Relaxed surfaces of KLaO4 (C2/m)

Miller indices refer to the conventional cell with roughly a = 7.5 Å, b = 3.7 Å, c = 7.5 Å, beta = 116.1°. A slab's termination, or an adsorbate's site, needn't be the most stable one. Unless it was free, the lattice is the bulk crystal's, which may come from another functional.

A (100) slab (5 K, 5 La and 20 O atoms), relaxed in r2SCAN+rVV10:
30
Lattice="3.6081 0 0 0 7.3153 0 0 0 30.5142" pbc="T T F"
O 0 3.882 7.823
O 0 6.968 7.888
K 1.804 1.752 8.535
La 1.804 5.377 8.686
O 0 3.807 9.309
O 0 6.972 9.369
O 1.804 1.429 11.217
O 1.804 5.578 11.17
K 0 3.487 11.933
La 0 7.158 11.919
O 1.804 5.556 12.64
O 1.804 1.401 12.692
O 0 0.022 14.479
O 0 3.178 14.563
La 1.804 1.569 15.257
K 1.804 5.227 15.257
O 0 3.116 16.035
O 0 7.276 15.951
O 1.804 1.738 17.822
O 1.804 4.898 17.874
La 0 3.295 18.595
K 0 6.967 18.581
O 1.804 1.709 19.297
O 1.804 4.875 19.344
O 0 3.481 21.145
O 0 6.646 21.205
La 1.804 5.077 21.829
K 1.804 1.387 21.98
O 0 3.485 22.627
O 0 6.572 22.691

A (201) slab (10 K, 10 La and 40 O atoms), relaxed in r2SCAN+rVV10:
60
Lattice="7.2163 0 0 1.8041 9.6509 0 0 0 28.2676" pbc="T T F"
O 3.515 7.325 7.9
O 7.308 7.325 7.898
K 1.804 9.374 7.898
O 3.654 4.446 8.925
O 7.171 4.433 8.913
La 5.413 6.268 9.135
La 1.802 6.085 9.229
O 3.521 7.862 9.28
O 7.302 7.865 9.277
O 7.221 0.649 10.322
O 3.672 4.931 10.333
O 7.151 4.916 10.322
O 3.602 0.608 10.378
K 1.829 2.799 10.405
K 5.393 2.829 10.375
O 5.42 7.271 11.425
O 1.796 7.263 11.458
La 3.607 8.997 11.566
La 7.216 9.014 11.565
O 7.226 1.086 11.733
O 3.6 1.083 11.781
O 1.798 7.768 12.838
O 5.416 7.778 12.805
O 1.802 3.439 12.939
O 5.414 3.415 12.948
K 3.619 5.579 12.893
K 7.202 5.581 12.887
O 1.787 0.439 13.91
O 5.43 0.429 13.911
La 3.608 2.123 14.117
La 7.217 2.153 14.151
O 1.822 3.837 14.358
O 5.394 3.847 14.357
O 1.806 0.837 15.328
O 5.41 0.861 15.32
O 3.614 6.159 15.43
K 1.793 8.348 15.375
K 5.426 8.346 15.38
O 7.213 6.149 15.463
O 3.599 3.19 16.535
O 7.224 3.194 16.487
La 1.805 4.93 16.701
La 5.412 4.913 16.702
O 3.616 6.664 16.81
O 7.208 6.656 16.843
K 5.431 1.447 17.892
K 1.779 1.477 17.863
O 3.603 3.627 17.946
O 7.223 3.668 17.89
O 1.741 8.996 17.935
O 5.478 9.012 17.946
O 1.892 6.065 18.987
O 5.326 6.062 18.99
La 3.61 7.842 19.039
La 7.216 7.659 19.133
O 8.975 9.482 19.342
O 5.458 9.494 19.355
K 3.608 4.553 20.369
O 1.897 6.602 20.368
O 5.32 6.602 20.37

A (001) slab (4 K, 4 La and 16 O atoms), relaxed in r2SCAN+rVV10:
24
Lattice="4.1703 0 0 1.0486 6.5061 0 0 0 28.605" pbc="T T F"
K 1.152 6.496 8.134
O 2.075 0.952 9.21
O 4.54 4.276 9.343
O 3.172 1.395 10.081
O 1.513 4.847 10.091
La 1.164 2.566 10.97
La 3.631 5.761 11.14
O 0.576 0.389 12.04
O 3.248 3.484 12.077
O 1.714 0.868 12.843
O 4.399 4.074 12.782
K 3.723 1.805 14.255
K 2.163 5.021 14.35
O 1.487 2.752 15.823
O 4.172 5.958 15.762
O 2.639 3.343 16.528
O 1.14 6.438 16.565
La 2.255 1.065 17.464
La 4.723 4.26 17.635
O 4.373 1.98 18.514
O 2.715 5.431 18.524
O 1.346 2.55 19.262
O 3.811 5.874 19.395
K 0.564 0.33 20.471

A (100) slab (7 K, 7 La and 28 O atoms), relaxed in r2SCAN+rVV10 with the first 10 atoms held:
42
Lattice="3.6081 0 0 0 7.3153 0 0 0 37.178" pbc="T T F"
O 0 3.123 16.03
O 0 7.282 15.962
O 1.804 1.757 17.816
O 1.804 4.914 17.884
La 0 3.311 18.589
K 0 6.969 18.589
O 1.804 1.709 19.294
O 1.804 4.866 19.362
O 0 3.499 21.147
O 0 6.656 21.216
O 0 3.873 7.823
O 0 6.959 7.888
K 1.804 1.742 8.538
La 1.804 5.369 8.685
O 0 3.8 9.309
O 0 6.964 9.37
O 1.804 1.421 11.22
O 1.804 5.569 11.174
K 0 3.481 11.933
La 0 7.151 11.923
O 1.804 5.553 12.644
O 1.804 1.394 12.695
O 0 0.015 14.489
O 0 3.174 14.558
La 1.804 1.569 15.259
K 1.804 5.227 15.262
K 1.804 1.395 21.916
La 1.804 5.054 21.919
O 0 3.449 22.62
O 0 6.608 22.689
O 1.804 1.07 24.534
O 1.804 5.229 24.483
K 0 3.142 25.245
La 0 6.787 25.255
O 1.804 1.054 26.004
O 1.804 5.201 25.958
O 0 6.974 27.808
O 0 2.823 27.869
La 1.804 1.254 28.493
K 1.804 4.881 28.64
O 0 6.979 29.29
O 0 2.749 29.355
